Relaxed structures: La2W4SiGe3C2

In La2W4SiGe3C2, a fraction x of the Ge atoms was replaced by Pb. Every composition used one cell of 12 atoms with 3 of these sites, and the atoms and the lattice relaxed.

La2W4SiGe3C2 (I4mm), relaxed in mBEEF (VASP):
{"group": "I4mm", "cell": {"a": 5.957, "c": 11.118}, "sites": [["C", "4b", 0, 0.5, 0.2475], ["Ge", "2a", 0, 0, 0.1091], ["Ge", "2a", 0, 0, 0.3892], ["Ge", "2a", 0, 0, 0.612], ["La", "4b", 0, 0.5, 0.0002], ["Si", "2a", 0, 0, 0.8845], ["W", "8c", 0.2488, 0.2488, 0.7525]]}

La2W4SiGe3C2 (I4mm), relaxed in HISS (our DFT code):
{"group": "I4mm", "cell": {"a": 5.956, "c": 11.18}, "sites": [["C", "4b", 0, 0.5, 0.2452], ["Ge", "2a", 0, 0, 0.107], ["Ge", "2a", 0, 0, 0.3908], ["Ge", "2a", 0, 0, 0.6113], ["La", "4b", 0, 0.5, 0.001], ["Si", "2a", 0, 0, 0.8856], ["W", "8c", 0.2489, 0.2489, 0.7532]]}

La2W4SiGe3C2 (I4mm), relaxed in rev-vdW-DF2 (CP2K):
{"group": "I4mm", "cell": {"a": 6.004, "c": 11.308}, "sites": [["C", "4b", 0, 0.5, 0.2482], ["Ge", "2a", 0, 0, 0.1061], ["Ge", "2a", 0, 0, 0.3903], ["Ge", "2a", 0, 0, 0.6111], ["La", "4b", 0, 0.5, 0.0001], ["Si", "2a", 0, 0, 0.8846], ["W", "8c", 0.2486, 0.2486, 0.7528]]}

La2W4PbSiGe2C2 (I4mm), relaxed in PBEsol (our DFT code):
{"group": "I4mm", "cell": {"a": 6.011, "c": 11.451}, "sites": [["C", "4b", 0, 0.5, 0.2494], ["Ge", "2a", 0, 0, 0.3913], ["Ge", "2a", 0, 0, 0.6135], ["La", "4b", 0, 0.5, 0.4966], ["Pb", "2a", 0, 0, 0.099], ["Si", "2a", 0, 0, 0.8737], ["W", "8c", 0.2464, 0.2464, 0.7576]]}

La2W4PbSiGe2C2 (I4mm), relaxed in mBEEF (VASP):
{"group": "I4mm", "cell": {"a": 6.0, "c": 11.489}, "sites": [["C", "4b", 0, 0.5, 0.2506], ["Ge", "2a", 0, 0, 0.389], ["Ge", "2a", 0, 0, 0.6136], ["La", "4b", 0, 0.5, 0.4956], ["Pb", "2a", 0, 0, 0.0999], ["Si", "2a", 0, 0, 0.8733], ["W", "8c", 0.2461, 0.2461, 0.7579]]}

La2W4PbSiGe2C2 (I4mm), relaxed in HSE06 (our DFT code):
{"group": "I4mm", "cell": {"a": 6.019, "c": 11.536}, "sites": [["C", "4b", 0, 0.5, 0.248], ["Ge", "2a", 0, 0, 0.3913], ["Ge", "2a", 0, 0, 0.6131], ["La", "4b", 0, 0.5, 0.4965], ["Pb", "2a", 0, 0, 0.0999], ["Si", "2a", 0, 0, 0.8745], ["W", "8c", 0.2462, 0.2462, 0.7581]]}

La2W4PbSiGe2C2 (I4mm), relaxed in HISS (our DFT code):
{"group": "I4mm", "cell": {"a": 5.998, "c": 11.52}, "sites": [["C", "4b", 0, 0.5, 0.2469], ["Ge", "2a", 0, 0, 0.3916], ["Ge", "2a", 0, 0, 0.6125], ["La", "4b", 0, 0.5, 0.497], ["Pb", "2a", 0, 0, 0.1001], ["Si", "2a", 0, 0, 0.8753], ["W", "8c", 0.2462, 0.2462, 0.7582]]}

La2W4PbSiGe2C2 (I4mm), relaxed in rev-vdW-DF2 (CP2K):
{"group": "I4mm", "cell": {"a": 6.046, "c": 11.703}, "sites": [["C", "4b", 0, 0.5, 0.2506], ["Ge", "2a", 0, 0, 0.3909], ["Ge", "2a", 0, 0, 0.613], ["La", "4b", 0, 0.5, 0.4947], ["Pb", "2a", 0, 0, 0.0988], ["Si", "2a", 0, 0, 0.8741], ["W", "8c", 0.2457, 0.2457, 0.7582]]}

La2W4Pb2SiGeC2 (I4mm), relaxed in PBEsol (our DFT code):
{"group": "I4mm", "cell": {"a": 6.012, "c": 12.077}, "sites": [["C", "4b", 0, 0.5, 0.2583], ["Ge", "2a", 0, 0, 0.381], ["La", "4b", 0, 0.5, 0.4837], ["Pb", "2a", 0, 0, 0.1016], ["Pb", "2a", 0, 0, 0.6042], ["Si", "2a", 0, 0, 0.8763], ["W", "8c", 0.2484, 0.2484, 0.7633]]}

La2W4Pb2SiGeC2 (I4mm), relaxed in HISS (our DFT code):
{"group": "I4mm", "cell": {"a": 6.006, "c": 12.092}, "sites": [["C", "4b", 0, 0.5, 0.2567], ["Ge", "2a", 0, 0, 0.3817], ["La", "4b", 0, 0.5, 0.4843], ["Pb", "2a", 0, 0, 0.1019], ["Pb", "2a", 0, 0, 0.6041], ["Si", "2a", 0, 0, 0.8771], ["W", "8c", 0.2483, 0.2483, 0.7633]]}

La2W4Pb3SiC2 (I4mm), relaxed in PBEsol (our DFT code):
{"group": "I4mm", "cell": {"a": 6.048, "c": 12.6}, "sites": [["C", "4b", 0, 0.5, 0.2628], ["La", "4b", 0, 0.5, 0.4786], ["Pb", "2a", 0, 0, 0.1023], ["Pb", "2a", 0, 0, 0.391], ["Pb", "2a", 0, 0, 0.6118], ["Si", "2a", 0, 0, 0.874], ["W", "8c", 0.2436, 0.2436, 0.7595]]}

La2W4Pb3SiC2 (I4mm), relaxed in mBEEF (VASP):
{"group": "I4mm", "cell": {"a": 6.045, "c": 12.642}, "sites": [["C", "4b", 0, 0.5, 0.2617], ["La", "4b", 0, 0.5, 0.4772], ["Pb", "2a", 0, 0, 0.1038], ["Pb", "2a", 0, 0, 0.3909], ["Pb", "2a", 0, 0, 0.6132], ["Si", "2a", 0, 0, 0.8725], ["W", "8c", 0.2434, 0.2434, 0.7604]]}

La2W4Pb3SiC2 (I4mm), relaxed in HISS (our DFT code):
{"group": "I4mm", "cell": {"a": 6.059, "c": 12.516}, "sites": [["C", "4b", 0, 0.5, 0.2611], ["La", "4b", 0, 0.5, 0.4804], ["Pb", "2a", 0, 0, 0.1027], ["Pb", "2a", 0, 0, 0.3908], ["Pb", "2a", 0, 0, 0.6116], ["Si", "2a", 0, 0, 0.8742], ["W", "8c", 0.2438, 0.2438, 0.7595]]}

La2W4Pb3SiC2 (I4mm), relaxed in rev-vdW-DF2 (CP2K):
{"group": "I4mm", "cell": {"a": 6.069, "c": 13.06}, "sites": [["C", "4b", 0, 0.5, 0.2613], ["La", "4b", 0, 0.5, 0.4756], ["Pb", "2a", 0, 0, 0.1033], ["Pb", "2a", 0, 0, 0.3927], ["Pb", "2a", 0, 0, 0.6121], ["Si", "2a", 0, 0, 0.8725], ["W", "8c", 0.2422, 0.2422, 0.7614]]}
